Relaxed structures: Fm-3m Pt(110) on Pm-3n W(110)

3 cells of Pt(110) on 1 of W(110), with [1-1-2] along [001]; the film is strained by +4.5% and +4.5% in the plane and −3.5% along its normal. The learned potential PET-MAD placed the film on the substrate, for up to three pairs of terminations. DFT then relaxed up to 6 Å on each side of the interface, with the rest of the substrate held and the rest of the film rigid, and the same atoms of each slab alone.

The interface (Pt27W32), relaxed in r2SCAN+rVV10:
59
Lattice="5.037 0 0 0 7.1235 0 0 0 38.4" pbc="T T F"
W 1.268 1.779 6.666
W 3.787 1.777 6.665
W 2.517 4.515 7.353
W 0.004 6.162 7.354
W 0 3.604 8.138
W 2.523 7.077 8.137
W 0 0.848 9.124
W 2.519 2.713 9.125
W 1.259 5.341 9.996
W 3.778 5.343 9.998
W 2.518 0.884 10.875
W 5.037 2.677 10.875
W 0 0 11.772
W 2.519 3.562 11.772
W 0 4.452 12.663
W 2.519 6.233 12.663
W 1.259 1.781 13.553
W 3.778 1.781 13.553
W 2.519 4.452 14.444
W 0 6.233 14.444
W 2.51 0.006 15.337
W 0.002 3.568 15.331
W 5.019 0.892 16.245
W 2.522 2.665 16.262
W 3.77 5.349 17.134
W 1.248 5.357 17.14
W 2.51 0.829 18.039
W 5.021 2.711 17.985
W 2.579 3.521 18.936
W 5.001 0.072 18.954
W 0.07 4.582 19.777
W 2.57 6.071 19.827
Pt 1.08 1.983 20.394
Pt 3.155 3.963 21.414
Pt 0.31 6.604 21.444
Pt 0.613 3.93 22.424
Pt 4.099 1.661 22.503
Pt 2.721 6.468 22.453
Pt 1.505 1.388 23.779
Pt 3.011 3.711 23.971
Pt 4.871 6.083 23.972
Pt 3.984 1.311 25.205
Pt 0.558 3.666 25.184
Pt 2.31 6.09 25.184
Pt 1.507 1.392 26.578
Pt 3.186 3.766 26.578
Pt 4.865 6.141 26.578
Pt 4.029 1.395 27.9
Pt 0.671 3.77 27.9
Pt 2.35 6.144 27.9
Pt 1.514 1.397 29.192
Pt 3.193 3.771 29.192
Pt 4.872 6.146 29.192
Pt 4.038 1.389 30.731
Pt 0.68 3.764 30.731
Pt 2.359 6.138 30.731
Pt 1.522 1.389 31.76
Pt 3.201 3.764 31.76
Pt 4.88 6.138 31.76

The strained slab of Fm-3m Pt(110) alone (Pt27), relaxed in r2SCAN+rVV10:
27
Lattice="5.037 0 0 0 7.1235 0 0 0 24" pbc="T T F"
Pt 1.968 2.109 6.836
Pt 3.645 4.484 6.836
Pt 0.288 6.858 6.837
Pt 4.44 2.042 7.724
Pt 1.08 4.415 7.725
Pt 2.76 6.79 7.725
Pt 1.55 1.504 9.341
Pt 3.229 3.878 9.341
Pt 4.908 6.252 9.341
Pt 4.03 1.45 10.516
Pt 0.672 3.824 10.516
Pt 2.351 6.199 10.516
Pt 1.434 1.346 11.936
Pt 3.113 3.721 11.936
Pt 4.792 6.095 11.936
Pt 3.956 1.35 13.259
Pt 0.598 3.724 13.259
Pt 2.277 6.099 13.259
Pt 1.442 1.351 14.551
Pt 3.121 3.726 14.551
Pt 4.8 6.1 14.551
Pt 3.966 1.344 16.09
Pt 0.608 3.718 16.09
Pt 2.287 6.093 16.09
Pt 1.45 1.344 17.119
Pt 3.128 3.718 17.119
Pt 4.807 6.093 17.119

The interface (Pt27W32), relaxed in r2SCAN+rVV10:
59
Lattice="5.037 0 0 0 7.1235 0 0 0 40.32" pbc="T T F"
W 0.009 6.944 7.455
W 2.532 6.503 8.134
W 0.01 4.253 8.318
W 1.265 1.752 9.153
W 3.783 1.754 9.153
W 2.521 4.447 9.735
W 0.005 6.198 9.858
W 0.002 3.551 10.832
W 2.521 7.099 10.804
W 5.035 0.864 11.696
W 2.517 2.703 11.675
W 1.261 5.332 12.543
W 3.777 5.334 12.546
W 2.519 0.89 13.449
W 0 2.671 13.449
W 0 0 14.34
W 2.519 3.562 14.34
W 0 4.452 15.23
W 2.519 6.233 15.23
W 1.242 1.788 16.136
W 3.764 1.782 16.138
W 2.516 4.433 17.024
W 5.032 6.231 17.015
W 2.509 0.021 17.872
W 0.003 3.558 17.937
W 5.003 0.87 18.818
W 2.511 2.678 18.857
W 1.29 5.395 19.605
W 3.784 5.354 19.603
W 2.312 0.812 20.555
W 0.007 2.58 20.636
W 2.52 3.63 21.523
Pt 0.045 4.863 21.9
Pt 2.516 6.104 22.293
Pt 3.706 1.513 22.655
Pt 1.168 1.897 22.957
Pt 3.487 4.046 23.9
Pt 0.217 6.575 23.854
Pt 0.985 4.017 25.021
Pt 2.707 6.453 25.037
Pt 4.445 1.709 25.171
Pt 1.851 1.557 26.326
Pt 0.085 6.286 26.448
Pt 3.404 3.896 26.477
Pt 4.24 1.467 27.769
Pt 0.882 3.842 27.769
Pt 2.561 6.216 27.769
Pt 1.726 1.471 29.091
Pt 3.405 3.846 29.091
Pt 0.047 6.22 29.091
Pt 4.248 1.472 30.383
Pt 0.89 3.847 30.383
Pt 2.569 6.221 30.383
Pt 1.735 1.465 31.922
Pt 3.414 3.839 31.922
Pt 0.056 6.214 31.922
Pt 4.256 1.465 32.951
Pt 0.898 3.839 32.951
Pt 2.577 6.214 32.951
